Relaxed structures from a DFT study of these cases:
- an O vacancy near the interface of amorphous Al2O3 on amorphous InGaZn4O7
- an O vacancy with added N near the interface of amorphous Al2O3 on amorphous InGaZn4O7

They can include metastable forms and reference structures, such as a clean host or a free molecule. Learned potentials proposed many of the starting structures, and made any amorphous part.

A periodic cell (Al52Ga11In11NO154Zn44, charge +2, net moment 1 μB), relaxed in r2SCAN:
273
Lattice="11 0 0 0 11 0 0 0 25.5228" pbc="T T T"
O 2.184 0.304 0.024
Al 3.623 1.337 0.036
Zn 3.565 4.346 0.073
Zn 0.557 1.327 0.179
O 5.513 3.887 0.18
Zn 2.378 6.855 0.22
O 8.567 7.758 0.197
Al 10.693 4.586 0.363
Zn 5.089 8.635 0.386
Ga 6.657 0.505 0.492
Zn 10.539 7.898 0.476
O 7.005 9.735 0.599
In 7.565 5.838 0.677
O 3.197 8.788 0.775
Zn 8.607 2.347 1.391
O 2.997 5.586 1.463
O 5.992 7.206 1.463
O 3.93 1.896 1.689
O 10.415 1.593 1.817
O 6.859 1.384 2.099
O 7.731 3.997 2.081
In 7.723 8.464 2.143
O 10.838 4.492 2.163
O 0.794 7.63 2.167
In 5.671 3.21 2.254
Zn 4.449 6.518 2.414
Zn 1.335 5.757 2.558
O 8.655 6.62 2.598
Zn 2.33 8.875 2.569
Zn 10.658 10.918 2.731
Ga 3.015 0.972 3.01
O 9.496 9.398 2.979
O 1.635 10.679 3.012
Zn 0.322 2.8 3.168
O 4.854 4.888 3.401
In 8.923 4.841 3.642
Zn 10.442 7.722 3.598
O 3.742 7.907 3.637
Zn 6.268 0.556 3.749
O 6.91 9.579 3.708
O 2.143 2.429 3.829
O 4.347 10.947 3.769
O 5.363 2.443 4.315
Zn 5.176 8.98 4.425
O 1.933 5.492 4.455
Ga 8.646 10.075 4.614
O 10.18 3.391 4.733
In 3.391 3.876 4.709
O 10.272 0.221 4.769
Zn 5.749 5.771 4.877
O 0.886 8.426 4.949
Zn 1.059 10.384 5.019
O 9.884 6.344 5.076
Zn 2.558 7.332 5.103
O 7.638 0.524 5.33
O 7.534 4.972 5.281
Zn 4.249 0.581 5.616
In 0.345 4.897 5.75
O 6.363 7.374 5.669
O 8.91 8.722 5.834
Zn 9.423 1.676 5.855
In 6.457 3.145 5.955
Ga 8.154 6.911 5.971
O 2.396 0.254 6.157
O 4.764 4.54 6.188
O 4.926 9.772 6.201
O 1.822 3.611 6.605
In 10.726 8.058 6.712
Zn 6.583 10.758 6.796
Zn 1.45 1.69 6.921
O 3.297 7.664 6.862
O 5.394 1.481 6.991
O 8.12 2.618 7.119
Zn 5.352 8.132 7.266
Zn 2.891 9.599 7.3
O 0.554 6.202 7.442
O 10.633 1.536 7.525
O 0.913 9.375 7.743
O 8.807 7.008 7.777
Zn 4.634 5.178 7.991
Zn 2.267 6.885 8.277
O 6.659 9.572 8.315
Zn 4.17 1.202 8.475
Zn 9.674 2.928 8.541
Ga 1.915 3.864 8.468
Zn 0.03 10.89 8.539
Zn 6.958 2.258 8.621
O 5.534 6.786 8.686
O 2.517 2.136 8.824
Zn 10.123 5.79 8.895
O 3.824 10.311 8.949
O 5.837 3.931 8.955
O 3.019 5.16 9.096
Zn 7.086 5.585 9.229
In 8.229 8.541 9.207
O 0.306 4.002 9.338
O 8.676 4.512 9.35
O 9.489 10.16 9.556
O 5.638 1.395 9.857
Zn 5.656 10.323 9.911
O 8.508 2.054 10.039
O 2.513 7.647 10.011
O 1.002 0.078 10.226
O 10.446 7.134 10.267
O 7.437 7.125 10.528
Zn 5.434 7.487 10.536
Ga 5.322 3.096 10.588
In 2.598 9.681 10.563
Ga 8.488 0.346 10.672
In 2.109 1.762 10.917
Ga 8.435 3.662 11.146
Ga 1.07 7.245 11.093
O 7.241 10.082 11.068
Zn 3.371 5.252 11.153
Zn 0.335 4.433 11.282
Zn 10.648 9.896 11.319
O 3.669 3.288 11.356
O 6.66 3.934 11.538
O 4.649 9.133 11.548
O 9.58 4.98 11.836
Zn 8.968 6.957 11.757
O 4.926 6.175 11.933
O 3.063 0.283 11.979
O 1.121 8.834 11.999
O 0.65 2.694 12.082
O 1.646 5.731 12.066
O 9.58 0.304 12.159
O 9.388 8.657 12.631
O 5.768 0.645 12.748
Al 4.402 10.506 12.689
O 8.615 2.701 12.919
Zn 6.485 5.359 12.85
Ga 10.22 1.8 12.988
Zn 7.781 9.71 12.973
Zn 4.782 7.63 13.231
N 5.69 1.777 13.434
O 8.038 6.276 13.637
Zn 10.984 8.574 13.7
Zn 9.674 5.279 13.8
Zn 4.369 3.153 13.894
O 2.988 7.435 13.884
Al 1.977 5.979 14.018
Zn 1.359 2.926 14.111
O 2.759 4.29 14.126
O 6.371 8.358 14.081
Ga 7.283 2.555 14.193
O 0.241 6.675 14.237
O 0.382 1.226 14.259
O 4.218 9.861 14.337
O 6.272 4.145 14.435
O 10.616 3.845 14.512
O 7.295 10.595 14.656
O 1.256 9.584 14.804
Al 7.659 7.424 14.965
Al 2.846 8.836 14.955
Al 5.808 9.797 15.29
Al 0.443 0.005 15.488
O 7.922 1.915 15.809
O 9.149 7.888 15.802
O 4.201 2.841 15.853
O 1.861 5.88 15.93
O 9.793 10.475 15.947
Al 8.19 0.195 16.009
Al 6.103 4.95 16.037
O 4.416 5.488 16.026
Al 3.027 4.257 16.125
Al 0.263 6.718 16.062
Al 10.819 3.856 16.234
O 6.84 6.523 16.205
O 1.497 3.192 16.262
O 5.314 0.114 16.561
O 3.221 8.307 16.577
O 10.194 5.488 16.722
O 6.417 8.923 16.716
O 1.005 0.505 16.989
O 7.494 4.241 16.983
Al 9.831 9.004 16.96
Al 4.779 1.723 17.056
O 0.417 8.196 17.062
O 9.876 2.925 17.312
Al 3.54 6.371 17.406
Al 7.985 2.576 17.535
Al 1.641 1.96 17.563
O 7.757 0.023 17.738
Al 8.668 5.379 17.665
Al 6.445 7.483 17.816
O 3.107 4.614 17.92
Al 1.999 8.603 17.856
O 3.297 1.513 18.009
Al 6.109 10.246 17.998
O 6.106 2.43 18.079
O 5.058 6.51 18.406
O 7.798 6.605 18.59
O 2.447 7.111 18.615
O 9.521 9.432 18.659
O 2.28 10 18.846
O 1.094 2.903 18.946
O 8.76 1.91 19.112
O 5.965 8.808 19.084
Al 10.203 3.059 19.164
O 9.188 4.572 19.197
Al 8.954 0.14 19.251
O 5.147 0.157 19.336
Al 3.376 0.313 19.291
Al 2.51 4.136 19.5
Al 5.727 3.081 19.677
O 3.946 3.084 20.134
O 6.454 4.67 20.05
O 1.138 5.263 20.062
Al 5.195 5.91 20.073
O 0.748 8.386 20.126
Al 10.015 8.489 20.064
Al 8.157 5.624 20.213
O 10.697 0.253 20.256
Al 2.034 6.92 20.331
Al 1.201 10.12 20.424
O 9.338 6.987 20.491
O 3.573 5.564 20.637
Al 5.047 8.623 20.586
O 7.778 10.775 20.563
O 2.463 0.394 20.805
Al 6.14 0.334 20.895
O 10.545 3.015 20.984
O 3.313 8.317 20.972
O 5.952 2.071 21.119
O 5.864 7.132 21.191
Al 0.562 4.374 21.444
Al 10.768 1.408 21.69
O 9.546 9.18 21.654
O 5.303 9.969 21.668
Al 4.327 2.614 21.856
O 2.166 3.784 22.077
O 8.349 5.562 22.067
O 1.824 6.621 22.143
Al 9.028 7.309 22.209
Al 8.423 10.468 22.236
O 0.96 10.054 22.368
O 9.248 1.113 22.528
Al 3.287 5.326 22.517
Al 2.37 0.307 22.59
Al 2.964 8.07 22.739
O 3.994 1.134 22.768
O 4.726 4.079 22.825
O 6.841 0.325 22.98
O 1.086 1.596 22.963
O 10.775 4.83 22.985
O 7.627 7.954 23.012
Al 5.975 7.218 23.095
O 4.207 6.835 23.168
O 10.422 7.494 23.309
O 7.556 3.382 23.415
Al 8.952 4.589 23.369
Al 10.623 9.308 23.396
Al 5.075 10.554 23.393
Al 7.911 1.661 23.54
O 3.262 9.844 23.502
Al 0.796 6.359 23.661
Al 1.652 3.255 23.78
O 8.969 9.946 23.91
Al 6.045 4.223 24.013
O 2.303 5.11 24.127
O 5.758 8.868 24.113
O 6.53 5.888 24.238
O 1.92 7.875 24.208
Al 7.709 8.886 24.572
O 3.034 2.72 24.743
Al 2.117 9.557 25.023
O 5.054 0.406 25.091
O 0.412 3.169 25.121
O 0.297 9.544 25.114
O 9.076 4.732 25.157
O 8.032 1.474 25.269
O 0.371 6.151 25.456

A periodic cell (Al52Ga11In11NO154Zn44, charge +2, net moment 1 μB), relaxed in r2SCAN:
273
Lattice="11 0 0 0 11 0 0 0 25.5228" pbc="T T T"
O 2.188 0.322 0.013
Al 3.627 1.357 0.035
Zn 3.57 4.378 0.057
Zn 0.553 1.327 0.18
O 5.522 3.904 0.18
O 8.556 7.755 0.195
Zn 2.303 6.913 0.298
Al 10.683 4.583 0.354
Zn 10.521 7.902 0.442
Zn 5.087 8.647 0.392
Ga 6.648 0.509 0.516
O 7.002 9.738 0.605
In 7.554 5.828 0.67
O 3.2 8.816 0.786
Zn 8.611 2.342 1.395
O 2.986 5.593 1.452
O 6.006 7.208 1.45
O 3.945 1.908 1.689
O 10.412 1.575 1.818
O 6.869 1.385 2.122
O 7.746 4.003 2.072
O 10.835 4.48 2.15
O 0.832 7.615 2.112
In 7.726 8.46 2.146
In 5.694 3.212 2.272
Zn 4.449 6.53 2.378
Zn 1.333 5.725 2.558
O 8.695 6.623 2.607
Zn 2.334 8.881 2.593
Zn 10.645 10.909 2.753
Ga 3.028 0.97 2.997
O 9.51 9.367 3.005
O 1.642 10.689 3.001
Zn 0.319 2.791 3.159
O 4.873 4.898 3.335
Zn 10.453 7.67 3.525
In 8.924 4.827 3.646
O 3.767 7.911 3.622
O 6.93 9.572 3.708
Zn 6.308 0.612 3.818
O 2.144 2.424 3.813
O 4.38 10.983 3.77
O 5.424 2.512 4.39
O 1.924 5.471 4.439
Zn 5.199 8.995 4.426
In 3.418 3.867 4.637
O 10.183 3.384 4.716
Ga 8.649 10.01 4.652
O 10.275 0.183 4.789
Zn 5.727 5.805 4.829
O 0.941 8.424 4.856
Zn 1.082 10.387 5.003
O 9.93 6.35 5.083
Zn 2.601 7.285 5.075
O 7.653 0.458 5.349
O 7.538 5.033 5.278
Zn 4.249 0.613 5.608
O 6.357 7.411 5.62
In 0.357 4.857 5.749
Zn 9.396 1.621 5.869
Ga 8.135 6.864 5.948
O 8.921 8.68 5.929
O 4.623 4.702 6.097
O 2.399 0.251 6.153
In 6.397 3.296 6.167
O 4.898 9.775 6.207
O 1.799 3.582 6.643
In 10.814 8.019 6.596
O 3.267 7.647 6.847
Zn 6.553 10.804 6.814
Zn 1.436 1.668 6.92
O 5.352 1.478 6.992
O 8.172 2.539 7.113
Zn 5.335 8.127 7.226
Zn 2.91 9.591 7.275
O 0.545 6.186 7.448
O 10.65 1.474 7.555
O 0.919 9.336 7.711
O 8.626 6.808 7.796
Zn 4.629 5.209 7.967
O 6.166 4.064 8.259
Zn 2.287 6.847 8.277
O 6.681 9.582 8.3
Zn 4.152 1.199 8.466
Zn 9.681 2.877 8.53
Ga 1.938 3.829 8.492
Zn 0.009 10.817 8.527
Zn 6.997 2.367 8.711
O 5.501 6.833 8.661
O 2.51 2.103 8.88
Zn 7.224 5.623 8.907
Zn 10.168 5.729 8.901
O 3.828 10.295 8.95
O 3.069 5.1 9.14
In 8.231 8.48 9.099
O 0.343 3.976 9.374
O 8.734 4.447 9.398
O 9.464 10.08 9.571
O 5.653 1.38 9.8
Zn 5.655 10.244 9.863
O 2.529 7.618 9.998
O 8.511 2.005 10.066
O 0.972 0.004 10.226
O 10.485 7.062 10.279
O 7.468 7.092 10.464
Zn 5.477 7.395 10.511
In 2.602 9.64 10.549
Ga 8.481 0.291 10.675
In 2.012 1.708 10.925
Ga 8.409 3.639 11.133
Ga 1.115 7.19 11.097
O 7.161 10.144 11.143
Ga 5.322 2.516 11.168
Zn 3.439 5.118 11.169
Zn 0.31 4.436 11.303
Zn 10.635 9.819 11.308
O 3.654 3.151 11.515
O 6.578 3.818 11.46
O 4.666 9.108 11.562
Zn 8.967 6.931 11.713
O 3.079 0.254 11.924
O 9.543 4.945 11.877
O 4.939 6.14 11.947
O 1.129 8.784 12
O 0.598 2.68 12.101
O 1.691 5.687 12.08
O 9.589 0.253 12.155
O 5.657 0.941 12.554
O 9.384 8.614 12.635
Al 4.445 10.529 12.64
Zn 6.497 5.307 12.801
O 8.547 2.642 12.921
Ga 10.172 1.764 12.986
Zn 7.79 9.675 12.984
Zn 4.792 7.651 13.185
N 5.622 1.838 13.586
O 8.002 6.266 13.631
Zn 10.994 8.563 13.694
Zn 9.664 5.313 13.82
O 3.007 7.466 13.889
Zn 4.335 3.255 14
Al 1.998 6.007 14.036
Zn 1.296 2.953 14.117
O 6.37 8.382 14.089
O 2.71 4.306 14.177
O 0.333 1.244 14.28
Ga 7.296 2.574 14.264
O 0.255 6.668 14.256
O 4.24 9.934 14.302
O 10.554 3.849 14.541
O 6.274 4.164 14.451
O 7.235 10.674 14.609
O 1.25 9.615 14.783
Al 2.855 8.893 14.929
Al 7.641 7.416 14.959
Al 5.796 9.817 15.294
Al 0.408 0.009 15.493
O 7.921 1.921 15.85
O 9.133 7.874 15.8
O 4.175 2.861 15.912
O 9.752 10.463 15.926
Al 8.152 0.192 16.008
O 4.398 5.48 16.04
O 1.885 5.928 15.971
Al 6.089 4.969 16.062
Al 0.272 6.728 16.084
Al 2.987 4.267 16.174
O 6.801 6.548 16.205
O 1.462 3.206 16.289
Al 10.785 3.857 16.257
O 5.304 0.131 16.575
O 3.227 8.388 16.558
O 6.454 8.962 16.713
O 10.201 5.501 16.75
O 0.958 0.513 16.998
O 7.491 4.257 16.989
Al 9.807 9.001 16.959
Al 4.76 1.731 17.095
O 0.41 8.227 17.051
O 9.853 2.935 17.346
Al 3.519 6.376 17.413
Al 1.608 1.961 17.587
Al 7.971 2.583 17.571
O 7.748 0.051 17.749
Al 8.669 5.388 17.686
Al 6.435 7.505 17.812
Al 2.001 8.645 17.835
O 3.267 1.514 18.023
O 3.086 4.63 17.952
Al 6.104 10.269 18.011
O 6.096 2.448 18.097
O 5.047 6.523 18.398
O 7.787 6.621 18.586
O 2.439 7.151 18.604
O 9.505 9.442 18.657
O 2.265 10.021 18.856
O 1.076 2.91 18.971
O 8.74 1.924 19.147
O 5.938 8.823 19.073
Al 10.185 3.071 19.193
O 9.172 4.587 19.219
O 5.141 0.18 19.346
Al 8.947 0.153 19.264
Al 3.367 0.325 19.311
Al 2.501 4.147 19.535
Al 5.721 3.095 19.697
O 3.941 3.086 20.144
O 6.442 4.687 20.054
O 1.121 5.285 20.065
Al 5.181 5.926 20.067
O 0.734 8.4 20.135
Al 10.003 8.506 20.068
Al 8.138 5.645 20.224
O 10.687 0.266 20.261
Al 2.018 6.945 20.326
Al 1.192 10.132 20.435
O 9.319 7.007 20.493
O 3.56 5.572 20.63
Al 5.033 8.636 20.587
O 7.769 10.774 20.568
O 2.455 0.405 20.819
Al 6.137 0.347 20.915
O 10.528 3.029 21.006
O 3.301 8.33 20.973
O 5.95 2.084 21.135
O 5.859 7.146 21.18
Al 0.547 4.393 21.448
Al 10.761 1.418 21.702
O 9.545 9.194 21.661
O 5.292 9.977 21.67
Al 4.32 2.621 21.867
O 2.156 3.793 22.059
O 8.341 5.577 22.071
O 1.818 6.638 22.142
Al 9.026 7.32 22.216
Al 8.415 10.471 22.245
O 0.953 10.069 22.373
O 9.241 1.116 22.537
Al 3.278 5.338 22.515
Al 2.363 0.316 22.603
Al 2.958 8.075 22.747
O 3.99 1.141 22.778
O 4.717 4.09 22.824
O 6.833 0.331 22.976
O 1.084 1.609 22.966
O 10.765 4.846 22.985
O 7.619 7.971 23.007
Al 5.97 7.227 23.09
O 4.205 6.841 23.157
O 10.422 7.507 23.314
O 7.55 3.386 23.408
Al 8.945 4.593 23.365
Al 10.619 9.322 23.398
Al 5.068 10.557 23.4
Al 7.901 1.665 23.547
O 3.257 9.849 23.504
Al 0.801 6.365 23.666
Al 1.651 3.268 23.779
O 8.962 9.951 23.919
Al 6.041 4.231 24.01
O 2.288 5.109 24.112
O 5.752 8.875 24.116
O 6.528 5.897 24.225
O 1.922 7.878 24.223
Al 7.698 8.893 24.576
O 3.037 2.74 24.741
Al 2.119 9.57 25.027
O 5.054 0.413 25.096
O 0.404 3.167 25.114
O 0.297 9.557 25.114
O 9.066 4.731 25.151
O 8.014 1.479 25.276
O 0.351 6.149 25.447

A periodic cell (Al52Ga11In11NO154Zn44, charge +1), relaxed in r2SCAN:
273
Lattice="11 0 0 0 11 0 0 0 25.5228" pbc="T T T"
O 2.183 0.314 0.003
Al 3.625 1.346 0.039
Zn 3.563 4.374 0.063
Zn 0.549 1.319 0.185
O 5.513 3.885 0.182
O 8.553 7.745 0.192
Zn 2.284 6.924 0.323
Al 10.681 4.572 0.356
Zn 10.514 7.893 0.443
Zn 5.082 8.638 0.391
Ga 6.648 0.5 0.523
O 7.005 9.731 0.596
In 7.555 5.821 0.676
O 3.197 8.819 0.791
Zn 8.602 2.334 1.409
O 2.977 5.591 1.452
O 5.995 7.203 1.451
O 3.937 1.895 1.693
O 10.405 1.573 1.816
O 6.864 1.378 2.126
O 7.738 3.999 2.07
O 10.829 4.478 2.15
O 0.832 7.615 2.101
In 7.718 8.456 2.141
In 5.684 3.205 2.275
Zn 4.435 6.532 2.388
Zn 1.325 5.723 2.564
O 8.675 6.614 2.596
Zn 2.33 8.89 2.603
Zn 10.641 10.903 2.747
Ga 3.014 0.97 3.009
O 9.502 9.364 2.985
O 1.628 10.69 3.003
Zn 0.298 2.786 3.167
O 4.847 4.888 3.325
Zn 10.452 7.681 3.521
In 8.911 4.826 3.647
O 3.758 7.919 3.626
O 6.921 9.599 3.676
Zn 6.279 0.632 3.841
O 2.128 2.432 3.799
O 4.356 10.993 3.793
O 5.453 2.514 4.371
O 1.914 5.498 4.439
Zn 5.209 8.992 4.426
In 3.381 3.871 4.645
Ga 8.621 10.034 4.628
O 10.163 3.389 4.713
O 10.247 0.194 4.768
Zn 5.713 5.785 4.818
O 0.908 8.422 4.849
Zn 1.039 10.381 5.027
O 9.917 6.355 5.06
Zn 2.584 7.322 5.092
O 7.53 5.039 5.279
O 7.631 0.462 5.366
O 6.321 7.418 5.57
Zn 4.213 0.577 5.65
In 0.343 4.866 5.742
Zn 9.375 1.619 5.883
Ga 8.101 6.889 5.903
O 8.884 8.691 5.88
O 4.618 4.683 6.071
O 2.361 0.23 6.16
In 6.397 3.26 6.161
O 4.95 9.799 6.192
O 1.796 3.602 6.603
In 10.755 7.998 6.586
O 3.239 7.735 6.857
Zn 6.549 10.84 6.874
O 5.315 1.493 6.997
Zn 1.451 1.673 6.966
O 8.142 2.508 7.142
Zn 5.299 8.183 7.215
O 0.546 6.196 7.435
Zn 2.818 9.638 7.378
O 10.631 1.499 7.533
O 8.649 6.86 7.739
O 0.821 9.354 7.671
Zn 4.634 5.176 7.93
O 6.191 4.069 8.214
Zn 2.269 6.927 8.293
O 6.599 9.633 8.388
Zn 4.178 1.23 8.538
Zn 9.673 2.869 8.544
Ga 1.967 3.873 8.459
O 5.587 6.794 8.516
Zn 10.935 10.83 8.512
Zn 7.331 5.589 8.731
O 2.478 2.11 8.761
Zn 6.96 2.375 8.769
Zn 10.231 5.737 8.92
O 3.059 5.203 9.047
O 3.768 10.343 8.994
In 8.195 8.526 9.063
O 0.398 3.981 9.396
O 8.793 4.468 9.369
O 9.396 10.132 9.581
O 5.636 1.431 9.88
O 2.551 7.711 10.018
Zn 5.586 10.27 10.043
O 8.502 2.059 10.096
O 0.924 0.045 10.164
O 10.514 7.112 10.241
Zn 5.595 7.008 10.376
O 7.533 7.086 10.404
Ga 8.443 0.348 10.723
In 2.59 9.748 10.671
In 1.923 1.801 10.833
Ga 8.384 3.71 11.146
Zn 3.387 5.19 11.134
Ga 1.123 7.258 11.089
O 3.524 3.27 11.171
O 7.136 10.229 11.241
Ga 5.245 2.585 11.279
Zn 0.305 4.495 11.321
Zn 10.614 9.88 11.309
O 6.551 3.939 11.407
Zn 8.99 6.98 11.697
O 4.535 9.538 11.728
O 9.535 5.031 11.857
O 4.898 6.232 11.936
O 1.089 8.832 12.01
O 2.696 0.388 12.11
O 0.562 2.742 12.101
O 1.682 5.751 12.078
O 9.589 0.308 12.171
O 9.376 8.639 12.628
Zn 6.445 5.326 12.839
N 5.002 1.626 12.924
O 8.593 2.772 12.936
Al 4.177 10.934 12.855
Ga 10.172 1.816 12.995
Zn 4.722 7.927 12.977
Zn 7.753 9.686 13.015
O 6.229 1.176 13.586
O 7.956 6.278 13.657
Zn 10.978 8.581 13.707
Zn 9.628 5.338 13.821
O 3.023 7.506 13.87
Zn 4.311 3.074 14.013
Al 2.033 6.033 14.017
Zn 1.321 2.977 14.072
O 6.291 8.383 14.064
Ga 7.316 2.514 14.244
O 2.754 4.315 14.156
O 0.302 1.298 14.319
O 0.275 6.694 14.268
O 6.232 4.046 14.412
O 4.178 10.032 14.409
O 10.607 3.924 14.527
O 1.25 9.611 14.794
O 7.434 10.41 14.788
Al 7.586 7.469 14.963
Al 2.862 8.897 14.954
Al 5.802 9.836 15.287
Al 0.464 0.035 15.497
O 9.081 7.924 15.818
O 7.948 1.876 15.86
O 4.202 2.846 15.924
Al 6.111 4.937 16.006
O 4.433 5.474 16.041
O 1.927 5.929 15.962
Al 8.237 0.165 16.086
Al 3.025 4.275 16.143
Al 0.319 6.715 16.082
O 9.858 10.504 16.057
Al 10.822 3.874 16.238
O 6.838 6.51 16.212
O 1.497 3.228 16.275
O 5.365 0.151 16.588
O 3.212 8.34 16.576
O 6.283 8.888 16.727
O 10.222 5.513 16.752
O 7.518 4.239 16.941
O 1.131 0.518 16.957
Al 9.831 8.987 16.977
Al 4.81 1.728 17.108
O 0.419 8.194 17.07
O 9.893 2.938 17.318
Al 3.527 6.385 17.396
Al 8.011 2.596 17.549
Al 1.683 1.99 17.564
Al 8.666 5.397 17.65
Al 6.423 7.47 17.819
O 7.758 10.944 17.788
O 3.103 4.625 17.939
Al 2.002 8.622 17.851
Al 6.095 10.214 18.006
O 3.326 1.537 18.059
O 6.144 2.443 18.115
O 5.038 6.515 18.421
O 7.786 6.597 18.597
O 2.444 7.129 18.619
O 9.545 9.409 18.687
O 2.269 10.002 18.869
O 1.105 2.901 18.96
O 8.789 1.88 19.096
O 5.994 8.795 19.12
Al 10.215 3.053 19.162
O 9.164 4.554 19.186
O 5.143 0.139 19.349
Al 8.955 0.11 19.264
Al 3.372 0.309 19.309
Al 2.518 4.145 19.519
Al 5.736 3.085 19.704
O 6.452 4.674 20.067
O 1.133 5.269 20.069
Al 5.187 5.911 20.079
Al 10.028 8.472 20.086
O 3.959 3.094 20.153
Al 8.152 5.618 20.211
O 0.756 8.379 20.165
O 10.703 0.244 20.279
Al 2.037 6.927 20.337
Al 1.204 10.116 20.446
O 9.344 6.971 20.5
O 3.565 5.564 20.644
Al 5.055 8.617 20.603
O 7.785 10.775 20.587
O 2.469 0.389 20.827
Al 6.141 0.323 20.896
O 10.537 3.012 20.985
O 3.321 8.314 20.989
O 5.953 2.058 21.136
O 5.861 7.121 21.206
Al 0.558 4.37 21.444
Al 10.765 1.407 21.698
O 9.548 9.17 21.668
O 5.307 9.966 21.682
Al 4.325 2.607 21.869
O 2.163 3.775 22.067
O 8.342 5.553 22.069
O 1.827 6.622 22.151
Al 9.028 7.295 22.219
Al 8.425 10.462 22.253
O 0.964 10.05 22.387
O 9.251 1.109 22.548
Al 3.281 5.321 22.523
Al 2.369 0.304 22.61
O 3.994 1.132 22.789
O 4.722 4.074 22.831
Al 2.968 8.059 22.757
O 6.845 0.313 23.003
O 1.085 1.597 22.965
O 10.769 4.821 22.982
O 7.625 7.947 23.016
Al 5.973 7.206 23.101
O 4.207 6.82 23.178
O 10.427 7.484 23.317
O 7.551 3.368 23.414
Al 8.948 4.575 23.366
Al 10.625 9.3 23.399
Al 5.078 10.55 23.406
O 3.267 9.836 23.511
Al 7.908 1.65 23.559
Al 0.808 6.346 23.67
Al 1.65 3.255 23.783
O 8.971 9.935 23.922
Al 6.042 4.212 24.018
O 2.283 5.093 24.116
O 5.755 8.858 24.118
O 6.533 5.877 24.235
O 1.925 7.866 24.229
Al 7.699 8.883 24.574
O 3.034 2.731 24.749
Al 2.119 9.562 25.026
O 5.052 0.401 25.105
O 0.401 3.156 25.116
O 0.297 9.542 25.116
O 9.067 4.72 25.15
O 8.021 1.468 25.287
O 0.347 6.137 25.447
